Relaxed point defects in MnAlCs2C6N6 (Fm-3m)

Each is one defect in a periodic cell, named by the atoms that it adds and removes. Nearby atoms may have rearranged, and its site needn't be the most stable one. Unless it was free, the lattice is the bulk crystal's, which may come from another functional.

One interstitial H atom (Al4C24Cs8HMn4N24, charge +1), loosely relaxed in r2SCAN+rVV10:
65
Lattice="0 10.0394 0 -10.0394 0 0 0 0 10.0394" pbc="T T T"
N -2.978 0.032 0.011
C -1.808 0.009 0
C -8.07 0.113 0.008
Al -4.942 0.081 0.014
N -6.895 0.196 0.031
N -4.902 2.026 0.01
C -5.005 3.204 0.002
N -8.135 5.048 0.003
C -6.952 5.068 0.002
N -0.183 6.902 0.014
C -5.043 6.983 0.004
C -0.14 8.074 0.002
N -5.022 8.166 0.013
N -0.04 4.95 1.946
C -5.045 5.056 1.881
C -9.962 9.962 1.87
N -4.948 0.062 1.961
Cs -7.456 2.58 2.579
Cs -2.55 2.562 2.577
Cs -7.465 7.451 2.619
Cs -2.576 7.465 2.584
N -9.996 9.991 3.042
C -4.988 0.029 3.142
N -5.024 5.025 3.063
C -0.018 4.982 3.127
Mn -5.009 0.01 5.029
N -10.03 1.934 4.984
C -5.01 1.893 5.029
C -10.037 3.115 5.004
N -5.016 3.075 5.022
C -8.162 5.005 5.011
N -6.979 5.019 5.01
Al -5.023 5.027 5.016
N -3.071 5.021 5.025
C -1.889 5.007 5.024
Mn -0.006 5.005 5.015
C -10.036 6.891 5.017
N -5.025 6.982 5.016
N -10.029 8.073 5.013
C -5.014 8.165 5.025
Al -10.03 10.024 4.994
N -8.079 10.02 5.023
C -6.897 10.034 5.03
C -3.121 10.036 5.01
N -1.94 10.025 4.977
C -4.989 0.02 6.921
C -0.012 4.985 6.905
N -0.009 10.032 6.946
N -5.035 5.037 6.97
Cs -7.455 7.432 7.38
Cs -7.464 2.583 7.453
Cs -2.555 2.565 7.453
Cs -2.576 7.473 7.455
N -4.963 0.052 8.103
N -0.032 4.966 8.087
C -10.011 10 8.118
C -5.051 5.065 8.152
H -8.74 9.012 9.815
C -9.998 1.82 10.02
N -10.022 2.99 10.027
N -1.997 4.894 10.031
C -3.174 5.011 10.032
Al -0.05 4.951 10.037
Mn -5.056 5.088 10.035
Mn -9.937 9.947 10.011

One interstitial H atom (Al4C24Cs8HMn4N24, charge -1), loosely relaxed in r2SCAN+rVV10:
65
Lattice="0 10.0394 0 -10.0394 0 0 0 0 10.0394" pbc="T T T"
C -8.251 0.027 0.03
N -7.06 0.029 0.014
C -0.072 1.897 0.01
N -0.051 3.087 0.015
N -8.119 5.035 0.01
C -6.938 5.038 0.004
Al -0.031 5.042 0.002
N -0.041 6.995 0.014
C -0.066 8.184 0.01
N -5.056 0.027 1.94
C -5.04 5.045 1.873
C -0.348 0.029 2.022
N -0.046 5.046 1.954
H -1.465 0.081 2.279
Cs -2.554 2.618 2.441
Cs -2.52 7.506 2.449
Cs -7.65 2.361 2.472
Cs -7.637 7.704 2.465
N -9.59 10.028 3.004
C -4.983 0.024 3.119
N -5.005 5.047 3.054
C -0.005 5.039 3.134
Al -9.895 0.012 4.913
C -3.004 0.014 4.923
N -1.824 0.004 4.867
Mn -4.895 0.026 5.006
C -4.929 1.911 4.999
N -9.94 1.972 4.992
N -4.974 3.091 4.998
C -9.991 3.151 5.009
Mn -10.019 5.034 5.015
C -8.131 5.029 5.016
N -6.951 5.034 5.015
Al -5.002 5.045 5.006
N -3.046 5.046 5.013
C -1.864 5.036 5.024
C -9.978 6.913 5.016
N -4.991 6.997 5.014
N -9.92 8.092 5.005
C -4.94 8.178 5.005
C -6.769 0.02 5.084
N -7.945 0.018 5.17
N -10.037 0.018 6.907
C -4.951 0.019 6.89
C -10.031 5.028 6.902
N -5.007 5.04 6.958
Cs -2.431 2.455 7.496
Cs -2.434 7.613 7.503
Cs -7.615 2.464 7.582
Cs -7.607 7.613 7.575
N -5.086 0.02 8.065
C -0.023 0.022 8.098
C -5.039 5.043 8.139
N -0.014 5.034 8.084
C -1.959 0.019 9.94
Al -5.1 0.023 10.024
N -3.145 0.019 9.983
Mn -0.086 0.02 9.973
N -5.098 1.977 10.019
C -5.073 3.158 10.024
Mn -5.051 5.042 10.024
C -3.17 5.05 10.016
N -1.988 5.052 10.017
C -5.074 6.927 10.02
N -5.101 8.108 10.016

One interstitial H atom (Al4C24Cs8HMn4N24, charge -3), loosely relaxed in r2SCAN+rVV10:
65
Lattice="0 10.0394 0 -10.0394 0 0 0 0 10.0394" pbc="T T T"
Al -0.073 4.946 0.035
N -8.154 4.974 0.039
N -2.031 4.958 0.011
C -0.177 1.77 0.109
C -2.159 9.994 0.105
N -0.134 6.908 0.155
C -0.23 8.109 0.267
Mn -0.355 9.97 0.339
N -5.255 0.053 1.821
C -5.045 5.088 1.82
Cs -7.714 2.128 2.038
N -0.073 4.881 1.994
C -0.11 10.021 2.185
Cs -7.738 7.796 2.326
Cs -2.474 2.358 2.411
Cs -2.525 7.652 2.466
C -5.014 0.041 2.978
N -4.977 5.05 2.998
C -0.014 4.963 3.17
N -9.964 0.016 3.381
Mn -4.857 0.034 4.861
C -4.887 1.918 4.889
N -4.953 3.097 4.94
Al -4.984 5.048 4.948
N -6.939 5.056 4.937
N -4.974 7.008 4.925
C -4.905 8.189 4.881
C -6.741 0.034 4.961
C -2.967 0.019 5.026
C -8.119 5.041 4.987
N -3.033 5.045 4.975
C -1.854 5.036 5.03
N -7.912 0.025 5.107
Mn -10.005 5.034 5.056
C -9.964 6.92 5.116
C -9.978 3.145 5.176
N -1.816 0.005 5.302
N -9.93 1.976 5.329
N -9.902 8.091 5.268
Al -9.863 0.017 5.405
C -4.919 0.03 6.738
C -10.027 5.032 6.941
N -5.007 5.072 6.905
Cs -7.373 7.585 7.26
N -9.687 10.038 7.323
Cs -7.499 2.508 7.558
Cs -2.276 2.203 7.74
Cs -2.233 7.835 7.755
N -5.016 0.041 7.912
N -0.035 5.014 8.12
C -5.045 5.097 8.087
C -9.451 9.894 8.577
C -8.232 9.667 9.413
N -7.157 0.417 9.597
H -8.175 8.583 9.676
Al -5.334 0.104 9.861
N -5.042 2.058 9.922
C -5.212 6.994 9.944
N -5.354 8.165 9.904
N -0.079 2.972 10.002
C -5.049 3.235 9.955
C -6.976 5.032 10.019
Mn -5.092 5.115 9.974
C -3.206 5.078 10.001
N -3.356 10 9.979

One interstitial H atom (Al4C24Cs8HMn4N24, atomic moments summing to 0.8 μB), loosely relaxed in r2SCAN+rVV10:
65
Lattice="0 10.0394 0 -10.0394 0 0 0 0 10.0394" pbc="T T T"
N -3.088 0.042 0.001
C -1.906 0.004 0
Al -5.039 0.163 0.011
N -6.973 0.404 0.044
N -4.882 2.107 0.004
C -5.093 7.058 0
N -5.152 8.24 0.013
N -0.021 4.928 1.94
C -5.025 5.109 1.875
C -10.031 9.963 1.874
N -5.012 0.125 1.963
Cs -7.513 2.509 2.477
Cs -2.486 2.496 2.506
Cs -2.551 7.543 2.503
Cs -7.534 7.478 2.595
C -5.013 0.06 3.142
N -5.013 5.045 3.055
C -0.009 4.967 3.121
N -10.024 10 3.056
C -6.898 0.002 5.024
Mn -5.014 0.016 5.025
C -3.127 0.004 5.026
N -10.03 1.922 5.016
C -5.009 1.902 5.026
C -10.035 3.103 5.014
N -5.007 3.083 5.016
C -8.157 4.994 5.003
N -6.975 5.017 4.999
Al -5.02 5.033 5.007
N -3.07 5.034 5.019
C -1.889 5.007 5.017
Mn -0.004 4.988 5.006
C -0.004 6.873 5.008
N -5.025 6.989 5.008
N -0.001 8.055 5.007
C -5.014 8.172 5.02
Al -10.031 10.01 5.008
N -8.079 10.011 5.016
N -1.946 10.022 5.013
C -5.027 0.051 6.915
C -0.003 4.965 6.894
N -5.027 5.056 6.962
N -10.029 9.999 6.962
Cs -7.532 7.45 7.381
Cs -2.503 2.501 7.523
Cs -2.552 7.546 7.529
Cs -7.522 2.501 7.561
N -5.044 0.116 8.094
N -0.013 4.926 8.075
C -5.033 5.116 8.143
C -10.036 9.964 8.144
H -8.044 8.725 9.935
C -9.984 1.779 10.03
N -9.979 2.962 10.029
C -4.973 3.284 10.035
N -1.983 4.893 10.025
Al -0.026 4.915 10.026
N -8.109 5.021 10.033
C -6.928 5.087 10.034
C -3.153 5.067 10.026
Mn -5.04 5.159 10.028
N -0.132 6.859 10.033
C -0.138 8.038 10.035
C -8.054 9.869 10.032
Mn -0.028 9.932 10.029

One interstitial H atom (Al8C48Cs16HMn8N48, charge -2, atomic moments summing to 0.6 μB), loosely relaxed in r2SCAN+rVV10:
129
Lattice="-10.0394 0 10.0394 0 10.0394 10.0394 -10.0394 10.0394 0" pbc="T T T"
C -5.06 5.082 1.878
C -10.056 10.038 2.052
Cs -7.682 7.69 2.407
Cs -2.448 2.386 2.466
N -5.018 5.052 3.058
N -9.936 10.035 3.248
C -4.969 1.903 4.996
N -4.998 3.084 5.003
C -8.137 5.016 5.05
N -6.957 5.034 5.013
Al -5.007 5.04 5.017
N -3.051 5.038 5.013
N -4.989 6.988 5.012
C -4.958 8.169 5.009
Mn -14.982 10.05 4.981
Mn -10.026 5.002 5.09
C -1.871 5.03 5.053
C -10.015 6.89 5.115
C -13.099 10.046 5.057
C -6.834 10.051 5.078
C -10.008 13.165 5.119
Mn -10.022 15.051 5.077
N -9.986 8.069 5.183
N -11.922 10.029 5.159
Al -9.966 10.03 5.154
N -8.009 10.036 5.205
N -9.984 11.986 5.188
C -15 10.071 6.872
C -5.05 10.075 6.888
C -10.05 5.029 6.973
N -5.002 5.042 6.968
C -10.051 15.061 6.966
N -10.017 10.019 7.141
Cs -7.501 2.509 7.603
Cs -7.545 7.531 7.585
Cs -12.582 7.555 7.613
Cs -12.57 12.542 7.6
Cs -7.55 12.571 7.57
Cs -2.358 7.719 7.72
C -5.038 5.075 8.149
N -15.011 10.099 8.052
N -5.194 10.103 8.061
N -10.092 15.056 8.147
N -10.091 5.044 8.153
C -10.106 10.012 8.323
C -18.219 9.664 9.504
H -18.089 8.564 9.614
N -17.199 10.467 9.752
Mn -5.065 5.092 10.039
C -15.219 6.983 10.016
C -5.109 6.971 10.031
N -15.329 8.159 10.005
N -5.162 8.152 10.025
Al -15.346 10.134 9.992
Al -5.116 10.105 10.014
N -3.225 10.111 9.97
N -15.003 12.071 10.047
N -5.171 12.065 10.028
C -15.056 13.249 10.04
C -5.116 13.245 10.033
C -10.134 1.828 10.129
N -10.094 3.024 10.058
N -12.054 5.007 10.095
Al -10.091 4.955 10.098
N -8.135 5.018 10.094
C -6.954 5.046 10.059
C -13.235 5.065 10.059
N -10.113 6.943 10.142
N -13.263 9.983 10.128
N -7.094 10.101 10.077
C -2.026 10.08 10.082
N -10.09 13.087 10.097
N -12.049 15.015 10.089
C -13.227 15.1 10.054
Al -10.1 15.069 10.105
N -8.151 15.066 10.094
C -6.971 15.1 10.053
C -10.142 8.126 10.185
C -12.082 10 10.175
Mn -10.157 10.019 10.214
C -8.274 10.058 10.163
C -10.141 11.907 10.162
N -10.181 16.99 10.156
C -10.259 18.182 10.214
Mn -10.267 20.045 10.262
C -15.084 15.109 11.92
N -15.266 10.085 11.984
N -5.119 10.103 11.968
N -10.089 4.962 12.051
C -10.151 10.043 12.145
N -10.088 14.997 12.063
Cs -17.689 12.336 12.267
Cs -12.535 17.697 12.541
Cs -7.577 7.544 12.567
Cs -12.604 7.554 12.62
Cs -12.593 12.524 12.61
Cs -7.578 12.554 12.61
C -5.008 10.078 13.144
N -15.036 15.078 13.099
C -10.052 4.988 13.231
C -15.093 10.062 13.154
C -10.05 15.014 13.243
N -10.123 10.061 13.328
N -8.01 10.036 15.002
C -6.829 10.056 15.002
C -15.003 11.939 15.044
N -15.028 13.12 15.049
N -16.994 15.059 15.023
Al -15.039 15.061 15.047
N -15.021 17.024 15.03
C -14.989 18.207 15.021
Mn -14.992 10.054 15.054
C -18.175 15.045 15.06
N -13.089 15.072 15.065
C -11.909 15.052 15.102
C -10.024 6.899 15.16
N -9.997 8.077 15.249
C -13.087 10.046 15.194
C -9.996 13.153 15.212
N -9.963 11.977 15.323
N -11.92 10.038 15.397
Al -9.928 10.026 15.424
N -15.055 15.085 17.001
N -9.557 9.958 17.301
Cs -17.452 17.525 17.299
Cs -12.409 12.407 17.744
C -15.088 15.106 18.183
C -9.486 9.92 18.551
Mn -15.124 15.127 20.067
